Relaxed crystal structures

TiMoGa (P63/mmc), no spin, relaxed in r2SCAN:
{"group": "P6_3/mmc", "cell": {"a": 4.454, "c": 5.321}, "sites": [["Mo", "2a", 0, 0, 0], ["Ti", "2d", "1/3", "2/3", 0.75], ["Ga", "2c", "1/3", "2/3", 0.25]]}

TiNbZn (P63/mmc), relaxed in r2SCAN:
{"group": "P6_3/mmc", "cell": {"a": 4.533, "c": 5.446}, "sites": [["Nb", "2a", 0, 0, 0], ["Ti", "2d", "1/3", "2/3", 0.75], ["Zn", "2c", "1/3", "2/3", 0.25]]}

TiMoCu (P4/nmm), relaxed in r2SCAN:
{"group": "P4/nmm", "origin": 2, "cell": {"a": 3.138, "c": 8.825}, "sites": [["Cu", "2c", 0.25, 0.25, 0.0715], ["Ti", "2c", 0.25, 0.25, 0.7678], ["Mo", "2c", 0.25, 0.25, 0.4141]]}
